Relaxed structures: I-43m Li3NbO4(100) on P63/mmc LaSeF(10-10)

1 cell of Li3NbO4(100) on 2 of LaSeF(10-10), with [001] along [0001]; the film is strained by +0.6% and −2.0% in the plane and +0.9% along its normal. The learned potential PET-MAD placed the film on the substrate, for up to three pairs of terminations. DFT then relaxed up to 6 Å on each side of the interface, with the rest of the substrate held and the rest of the film rigid, and the same atoms of each slab alone.

The interface (20 F, 20 La, 60 Li, 20 Nb, 80 O and 20 Se atoms), relaxed in r2SCAN+rVV10:
220
Lattice="0 8.193 0 -8.4107 0 0 0 0 53.76" pbc="T T F"
F -4.205 2.047 6.746
F 0 2.047 6.746
La -6.308 2.048 7.958
La -2.103 2.048 7.958
Se -4.205 4.127 9.114
Se 0 4.127 9.114
Se -4.205 8.161 9.114
Se 0 8.161 9.114
F -6.307 2.046 10.317
F -2.101 2.046 10.317
La -6.309 6.142 10.308
La -2.103 6.142 10.308
La -8.409 2.049 11.525
La -4.204 2.049 11.525
F -8.41 6.142 11.55
F -4.204 6.142 11.55
Se -6.311 4.101 12.749
Se -2.106 4.101 12.749
Se -6.312 8.185 12.748
Se -2.106 8.185 12.748
F -4.205 2.048 13.963
F 0 2.048 13.963
La -4.205 6.145 13.963
La 0 6.145 13.963
La -6.308 2.048 15.177
La -2.103 2.048 15.177
F -6.308 6.145 15.177
F -2.103 6.145 15.177
Se -4.205 0 16.391
Se 0 0 16.391
Se -4.205 4.096 16.391
Se 0 4.096 16.391
F -6.308 2.048 17.604
F -2.103 2.048 17.604
La -6.308 6.145 17.604
La -2.103 6.145 17.604
La -4.205 2.048 18.819
La 0 2.048 18.819
F -4.205 6.145 18.819
F 0 6.145 18.819
Se -6.312 0.004 20.036
Se -2.106 0.004 20.036
Se -6.309 4.093 20.038
Se -2.109 4.092 20.038
F -4.211 2.034 21.238
F -0.004 2.055 21.222
La -4.221 6.144 21.237
La 0 6.148 21.256
F -2.124 6.152 22.434
La -6.323 2.05 22.459
La -2.099 2.05 22.455
F -6.307 6.149 22.454
Se -4.224 0.061 23.739
Se -0.004 0.065 23.689
Se -4.215 4.033 23.694
Se -0.009 4.039 23.704
La -6.289 6.136 24.841
La -2.188 6.156 24.786
F -0.079 6.168 25.865
F -4.205 6.08 25.971
O -6.495 6.43 27.455
Li -4.215 2.123 27.732
O -1.984 6.254 27.65
O -6.375 2.006 27.814
Li -0.021 2.151 27.787
Li -4.149 6.239 27.792
O -8.292 0.009 27.939
O -4.384 0.057 27.923
O -8.364 4.283 27.933
Li -2.372 0.04 27.957
Li -6.423 3.929 27.968
Li -2.145 4.139 27.977
Nb -0.116 6.163 28.018
Nb -6.258 0.177 28.146
O -2.152 2.122 28.052
O -4.242 4.122 28.066
Nb -1.996 1.987 29.902
Nb -4.392 4.29 29.899
O -0.027 6.224 29.901
O -6.333 0.06 29.994
O -2.165 0.124 30.045
Li -8.301 4.167 30.019
O -0.139 2.125 30.087
Li -6.549 2.164 30.14
O -2.238 4.109 30.116
O -6.267 4.163 30.059
O -4.243 6.15 30.052
Li -2.176 6.34 30.119
Li -4.211 8.134 30.075
Li -0.017 0.031 30.152
O -4.143 2.191 30.17
Li -6.388 6.228 30.323
Li -6.394 0.058 32.023
Li -0.027 6.245 31.978
Li -8.304 2.145 32.114
O -6.255 2.133 32.144
O -2.24 2.196 32.057
Li -6.543 4.133 32.117
O -4.137 4.099 32.059
O -0.146 4.163 32.133
O -2.155 6.146 32.133
Li -4.197 6.344 32.114
Li -2.183 8.139 32.115
O -4.229 0.141 32.152
O -0.026 0.059 32.258
Nb -4.386 1.998 32.294
Nb -2.008 4.285 32.298
O -6.379 6.227 32.259
Nb -0.183 0.197 34.123
Nb -6.212 6.094 34.122
O -4.231 2.131 34.162
O -2.164 4.159 34.162
Li -4.08 0.044 34.301
O -2.048 0.063 34.282
O -0.03 2.052 34.277
Li -6.389 2.256 34.302
Li -0.006 4.035 34.302
O -6.365 4.238 34.277
O -4.347 6.227 34.282
Li -2.315 6.246 34.301
O -6.45 0.002 34.365
Li -2.183 2.15 34.435
Li -4.212 4.141 34.434
O -8.355 6.288 34.365
Li -4.212 2.15 36.2
Li -2.183 4.141 36.2
O -8.355 0.002 36.27
Li -2.315 0.044 36.334
Li -0.006 2.255 36.333
Li -6.389 4.036 36.333
Li -4.08 6.246 36.334
O -6.45 6.288 36.27
O -4.347 0.063 36.353
O -6.365 2.053 36.358
O -0.031 4.238 36.358
O -2.048 6.227 36.353
Nb -6.212 0.197 36.512
O -2.164 2.131 36.473
O -4.231 4.159 36.473
Nb -0.183 6.094 36.512
Nb -2.007 1.997 38.339
Nb -4.388 4.293 38.339
O -6.37 0.063 38.378
O -0.025 6.228 38.378
O -2.159 0.142 38.494
Li -6.52 2.15 38.518
O -0.142 2.13 38.499
Li -8.286 4.141 38.518
O -6.253 4.16 38.499
O -4.236 6.149 38.494
Li -2.183 6.352 38.519
Li -4.211 8.132 38.519
O -4.15 2.192 38.582
O -2.245 4.099 38.582
Li -0.006 0.044 38.651
Li -6.389 6.247 38.651
Li -6.389 0.044 40.417
Li -0.006 6.247 40.417
O -2.245 2.191 40.487
O -4.15 4.099 40.487
O -4.236 0.141 40.575
Li -8.286 2.15 40.55
O -6.253 2.13 40.57
Li -6.52 4.141 40.551
O -0.142 4.16 40.57
O -2.159 6.149 40.575
Li -4.211 6.352 40.55
Li -2.183 8.132 40.55
O -0.025 0.063 40.69
Nb -4.388 1.997 40.729
Nb -2.007 4.293 40.729
O -6.37 6.228 40.69
Nb -0.183 0.197 42.556
O -4.231 2.131 42.595
O -2.164 4.159 42.595
Nb -6.212 6.094 42.556
Li -4.081 0.037 42.733
O -2.05 0.064 42.71
O -0.032 2.054 42.705
Li -6.399 2.243 42.736
Li -8.407 4.046 42.733
O -6.364 4.237 42.702
O -4.345 6.225 42.709
Li -2.312 6.251 42.735
Li -2.176 2.141 42.833
Li -4.221 4.149 42.832
O -8.347 6.293 42.789
O -6.457 8.191 42.791
Li -4.219 2.136 44.582
Li -2.174 4.15 44.578
O -8.354 0.002 44.709
O -6.449 6.286 44.709
Li -2.32 0.033 44.76
O -4.335 0.065 44.78
O -6.363 2.06 44.783
Li -8.406 2.253 44.754
Li -6.4 4.037 44.755
O -0.034 4.229 44.783
O -2.058 6.223 44.781
Li -4.074 6.256 44.758
Nb -6.203 0.203 44.949
O -2.143 2.118 44.858
O -4.25 4.173 44.857
Nb -0.19 6.085 44.95
Nb -2.064 2.061 46.71
Nb -4.327 4.226 46.709
O -6.367 0.072 46.793
O -0.028 6.212 46.795
Li -0.05 0.083 46.947
Li -6.342 6.207 46.942
O -2.179 0.196 46.99
Li -6.513 2.163 46.955
O -0.195 2.167 46.997
Li -8.29 4.126 46.96
O -6.197 4.122 46.995
O -4.213 6.091 46.992
Li -2.212 6.311 46.969
Li -4.182 8.169 46.967
O -4.092 2.224 47.05
O -2.303 4.059 47.063

The strained slab of I-43m Li3NbO4(100) alone (60 Li, 20 Nb and 80 O atoms), relaxed in r2SCAN+rVV10:
160
Lattice="0 8.193 0 -8.4107 0 0 0 0 33.6" pbc="T T F"
O -6.521 6.327 7.139
O -8.3 8.152 7.143
O -4.408 0.021 7.221
Li -2.32 0.032 7.249
O -6.393 1.991 7.228
Li -8.396 2.21 7.242
Li -6.422 4.079 7.239
O -0.016 4.294 7.229
Li -4.085 6.254 7.247
O -2.001 6.264 7.22
Li -4.267 2.107 7.256
Li -2.141 4.178 7.255
O -2.171 2.119 7.419
O -4.239 4.168 7.418
Nb -6.277 0.126 7.507
Nb -0.132 6.159 7.507
Nb -2.009 1.992 9.262
Nb -4.401 4.295 9.262
O -6.358 0.067 9.357
O -2.164 0.135 9.434
O -0.141 2.123 9.434
Li -6.528 2.155 9.449
Li -8.292 4.13 9.449
O -6.27 4.164 9.434
O -4.246 6.152 9.434
O -0.051 6.218 9.358
O -4.161 2.188 9.506
O -2.25 4.099 9.506
Li -2.199 6.346 9.459
Li -4.21 8.132 9.459
Li -0.024 0.056 9.636
Li -6.387 6.23 9.638
Li -6.384 0.054 11.389
O -2.258 2.191 11.428
O -4.154 4.096 11.427
Li -0.027 6.233 11.39
O -4.243 0.144 11.516
O -6.258 2.133 11.508
Li -8.291 2.152 11.486
Li -6.53 4.135 11.486
O -0.153 4.154 11.509
O -2.168 6.144 11.516
Li -4.21 6.341 11.487
Li -2.201 8.139 11.487
O -0.029 0.061 11.631
O -6.383 6.226 11.631
Nb -4.392 2.003 11.667
Nb -2.02 4.285 11.667
Nb -0.192 0.196 13.494
O -4.24 2.13 13.533
O -2.173 4.158 13.533
Nb -6.221 6.093 13.494
O -0.039 2.051 13.649
O -6.373 4.237 13.649
O -6.459 0.001 13.737
Li -4.089 0.043 13.673
O -2.057 0.062 13.654
Li -6.398 2.254 13.674
Li -0.015 4.034 13.674
O -4.356 6.226 13.653
Li -2.324 6.245 13.673
O -8.364 6.287 13.737
Li -2.192 2.149 13.806
Li -4.221 4.139 13.806
O -8.364 0.001 15.642
Li -4.221 2.149 15.572
Li -2.192 4.139 15.572
O -6.459 6.287 15.642
Li -2.324 0.043 15.705
O -4.356 0.062 15.724
O -6.373 2.051 15.729
Li -0.015 2.254 15.705
Li -6.398 4.035 15.705
O -0.039 4.237 15.729
Li -4.089 6.245 15.705
O -2.057 6.226 15.725
O -2.173 2.13 15.845
O -4.239 4.158 15.845
Nb -6.221 0.196 15.884
Nb -0.192 6.093 15.884
Nb -2.015 1.996 17.711
Nb -4.397 4.292 17.711
O -6.378 0.062 17.75
O -0.034 6.226 17.75
O -2.168 0.141 17.866
Li -6.529 2.149 17.89
O -0.15 2.129 17.87
Li -8.294 4.14 17.89
O -6.262 4.159 17.87
O -4.245 6.148 17.866
Li -2.192 6.351 17.89
Li -4.22 8.131 17.89
Li -0.015 0.043 18.023
O -4.159 2.19 17.953
O -2.254 4.098 17.953
Li -6.397 6.246 18.023
Li -6.397 0.043 19.788
Li -0.015 6.246 19.789
O -4.245 0.14 19.946
Li -8.294 2.149 19.922
O -6.262 2.129 19.941
O -2.254 2.19 19.858
Li -6.529 4.14 19.922
O -4.159 4.098 19.858
O -0.15 4.159 19.941
O -2.168 6.148 19.946
Li -4.22 6.351 19.922
Li -2.192 8.131 19.922
O -0.034 0.062 20.062
Nb -4.397 1.996 20.101
Nb -2.015 4.292 20.101
O -6.378 6.226 20.062
Nb -0.192 0.196 21.928
Nb -6.221 6.093 21.928
O -4.24 2.13 21.967
O -2.173 4.158 21.967
Li -4.09 0.035 22.105
O -2.058 0.063 22.082
O -0.04 2.053 22.076
Li -6.407 2.241 22.108
Li -0.005 4.045 22.105
O -6.373 4.235 22.074
O -4.354 6.224 22.081
Li -2.32 6.25 22.106
Li -2.185 2.14 22.204
Li -4.23 4.148 22.204
O -8.356 6.292 22.16
O -6.466 8.19 22.162
Li -2.183 4.149 23.949
Li -4.228 2.135 23.954
O -8.363 0.001 24.08
Li -2.329 0.032 24.131
Li -0.004 2.252 24.125
Li -6.409 4.036 24.126
O -6.458 6.285 24.081
Li -4.083 6.254 24.13
O -4.344 0.064 24.151
O -6.372 2.059 24.155
O -2.152 2.117 24.23
O -4.259 4.171 24.229
O -0.042 4.228 24.154
O -2.067 6.222 24.153
Nb -6.212 0.202 24.32
Nb -0.199 6.084 24.322
Nb -2.073 2.06 26.082
Nb -4.336 4.225 26.08
O -6.376 0.071 26.165
O -0.037 6.211 26.167
Li -0.059 0.082 26.319
Li -6.522 2.162 26.326
Li -8.299 4.125 26.332
Li -6.351 6.206 26.314
Li -2.221 6.31 26.341
Li -4.191 8.168 26.338
O -2.188 0.195 26.362
O -4.101 2.223 26.422
O -0.204 2.165 26.369
O -6.206 4.121 26.367
O -2.312 4.057 26.434
O -4.222 6.09 26.363
